Relaxed structures: Sn2Sb2Se5

The amount of S in Sn2Sb2Se5 was varied, by putting it in place of one Se atom (next to 3 Sb) in cells of 63, 36 and 9 atoms. In each cell the atoms and the lattice relaxed.

Sn2Sb2Se5 (P-3m1), relaxed in r2SCAN+rVV10:
{"group": "P-3m1", "cell": {"a": 4.111, "c": 16.614}, "sites": [["Sb", "2c", 0, 0, 0.3269], ["Se", "1a", 0, 0, 0], ["Se", "2d", "1/3", "2/3", 0.4161], ["Se", "2d", "1/3", "2/3", 0.7859], ["Sn", "2d", "1/3", "2/3", 0.1085]]}

S substituting for Se (next to 3 Sb) in Sn2Sb2Se5 (P-3m1), 2.86% S, relaxed in r2SCAN+rVV10:
{"group": "P3", "cell": {"a": 10.868, "c": 16.588}, "sites": [["S", "1c", "2/3", "1/3", 0.5935], ["Sb", "1b", "1/3", "2/3", 0.3277], ["Sb", "1b", "1/3", "2/3", 0.6715], ["Sb", "3d", 0.0476, 0.8095, 0.3278], ["Sb", "3d", 0.0486, 0.8106, 0.671], ["Sb", "3d", 0.4767, 0.0959, 0.3279], ["Sb", "3d", 0.4797, 0.0991, 0.6728], ["Se", "1a", 0, 0, 0.4172], ["Se", "1a", 0, 0, 0.7861], ["Se", "1b", "1/3", "2/3", 0.9995], ["Se", "1c", "2/3", "1/3", 0.2143], ["Se", "3d", 0.0476, 0.8098, 0.9998], ["Se", "3d", 0.0944, 0.6199, 0.5825], ["Se", "3d", 0.0951, 0.6193, 0.2143], ["Se", "3d", 0.1412, 0.4292, 0.7846], ["Se", "3d", 0.1429, 0.4288, 0.4172], ["Se", "3d", 0.2376, 0.047, 0.2148], ["Se", "3d", 0.2389, 0.0492, 0.5823], ["Se", "3d", 0.4286, 0.2855, 0.7849], ["Se", "3d", 0.43, 0.2859, 0.4175], ["Se", "3d", 0.4768, 0.0947, 0.9998], ["Sn", "1a", 0, 0, 0.1089], ["Sn", "1c", "2/3", "1/3", 0.8917], ["Sn", "3d", 0.0957, 0.6192, 0.8909], ["Sn", "3d", 0.1428, 0.4284, 0.1089], ["Sn", "3d", 0.2374, 0.0467, 0.8908], ["Sn", "3d", 0.4284, 0.2858, 0.1086]]}

S substituting for Se (next to 3 Sb) in Sn2Sb2Se5 (P-3m1), 2.86% S, relaxed in rVV10:
{"group": "P3", "cell": {"a": 11.123, "c": 16.626}, "sites": [["S", "1c", "2/3", "1/3", 0.5871], ["Sb", "1b", "1/3", "2/3", 0.3328], ["Sb", "1b", "1/3", "2/3", 0.6663], ["Sb", "3d", 0.0473, 0.8092, 0.3329], ["Sb", "3d", 0.0486, 0.8105, 0.6661], ["Sb", "3d", 0.4767, 0.0959, 0.3331], ["Sb", "3d", 0.4799, 0.0995, 0.6674], ["Se", "1a", 0, 0, 0.4236], ["Se", "1a", 0, 0, 0.7825], ["Se", "1b", "1/3", "2/3", 0.9997], ["Se", "1c", "2/3", "1/3", 0.2177], ["Se", "3d", 0.0475, 0.8096, 0.9997], ["Se", "3d", 0.0941, 0.6194, 0.5761], ["Se", "3d", 0.095, 0.6192, 0.2177], ["Se", "3d", 0.1409, 0.4291, 0.7809], ["Se", "3d", 0.1429, 0.4288, 0.4236], ["Se", "3d", 0.2376, 0.0471, 0.2181], ["Se", "3d", 0.2391, 0.0491, 0.576], ["Se", "3d", 0.4283, 0.2855, 0.7818], ["Se", "3d", 0.43, 0.2859, 0.424], ["Se", "3d", 0.4767, 0.0947, 0.9997], ["Sn", "1a", 0, 0, 0.1105], ["Sn", "1c", "2/3", "1/3", 0.8902], ["Sn", "3d", 0.0958, 0.6193, 0.8893], ["Sn", "3d", 0.1429, 0.4283, 0.1105], ["Sn", "3d", 0.2374, 0.0467, 0.8892], ["Sn", "3d", 0.4285, 0.2858, 0.1102]]}

S substituting for Se (next to 3 Sb) in Sn2Sb2Se5 (P-3m1), 5% S, relaxed in r2SCAN+rVV10:
{"group": "P3m1", "cell": {"a": 8.205, "c": 16.621}, "sites": [["S", "1a", 0, 0, 0.4055], ["Sb", "1b", "1/3", "2/3", 0.3297], ["Sb", "1b", "1/3", "2/3", 0.6732], ["Sb", "3d", 0.3286, 0.1643, 0.3271], ["Sb", "3d", 0.3326, 0.1663, 0.6727], ["Se", "1a", 0, 0, 0.7867], ["Se", "1b", "1/3", "2/3", 0.0009], ["Se", "1c", "2/3", "1/3", 0.2156], ["Se", "1c", "2/3", "1/3", 0.5838], ["Se", "3d", 0.0017, 0.5008, 0.7864], ["Se", "3d", 0.0018, 0.5009, 0.4167], ["Se", "3d", 0.1655, 0.331, 0.5838], ["Se", "3d", 0.1659, 0.3318, 0.214], ["Se", "3d", 0.3351, 0.1675, 0.0002], ["Sn", "1a", 0, 0, 0.1099], ["Sn", "1c", "2/3", "1/3", 0.8923], ["Sn", "3d", 0.1669, 0.3339, 0.8912], ["Sn", "3d", 0.5005, 0.001, 0.1088]]}

S substituting for Se (next to 3 Sb) in Sn2Sb2Se5 (P-3m1), 5% S, relaxed in rVV10:
{"group": "P3m1", "cell": {"a": 8.397, "c": 16.645}, "sites": [["S", "1a", 0, 0, 0.4123], ["Sb", "1b", "1/3", "2/3", 0.3345], ["Sb", "1b", "1/3", "2/3", 0.6676], ["Sb", "3d", 0.3283, 0.1641, 0.3327], ["Sb", "3d", 0.3326, 0.1663, 0.6674], ["Se", "1a", 0, 0, 0.783], ["Se", "1b", "1/3", "2/3", 0.0011], ["Se", "1c", "2/3", "1/3", 0.22], ["Se", "1c", "2/3", "1/3", 0.5768], ["Se", "3d", 0.0014, 0.5007, 0.7827], ["Se", "3d", 0.0016, 0.5008, 0.4235], ["Se", "3d", 0.1655, 0.3311, 0.5769], ["Se", "3d", 0.1661, 0.3323, 0.2177], ["Se", "3d", 0.3346, 0.1673, 0.0002], ["Sn", "1a", 0, 0, 0.1111], ["Sn", "1c", "2/3", "1/3", 0.8902], ["Sn", "3d", 0.1669, 0.3338, 0.8897], ["Sn", "3d", 0.5005, 0.001, 0.1105]]}

S substituting for Se (next to 3 Sb) in Sn2Sb2Se5 (P-3m1), 20% S, relaxed in r2SCAN+rVV10:
9
Lattice="4.0822 0 0 -2.0411 3.5352 0 0 0 16.4923" pbc="T T T"
Se 0 0 0.028
Sn 0 2.357 1.833
Se 2.041 1.178 3.617
Sb 0 0 5.494
S 0 2.357 6.795
Se 2.041 1.178 9.544
Sb 0 0 11.033
Se 0 2.357 12.935
Sn 2.041 1.178 14.69

S substituting for Se (next to 3 Sb) in Sn2Sb2Se5 (P-3m1), 20% S, relaxed in rVV10:
9
Lattice="4.1763 0 0 -2.0881 3.6168 0 0 0 16.5302" pbc="T T T"
Se 0 0 0.036
Sn 0 2.411 1.859
Se 2.088 1.206 3.692
Sb 0 0 5.594
S 0 2.411 6.916
Se 2.088 1.206 9.455
Sb 0 0 10.964
Se 0 2.411 12.913
Sn 2.088 1.206 14.691
